Relaxed crystal structures

Lu2GeTe (R-3m), relaxed in r2SCAN:
{"group": "R-3m", "cell": {"a": 4.152, "c": 20.824}, "sites": [["Lu", "6c", 0, 0, 0.2616], ["Ge", "3a", 0, 0, 0], ["Te", "3b", 0, 0, 0.5]]}
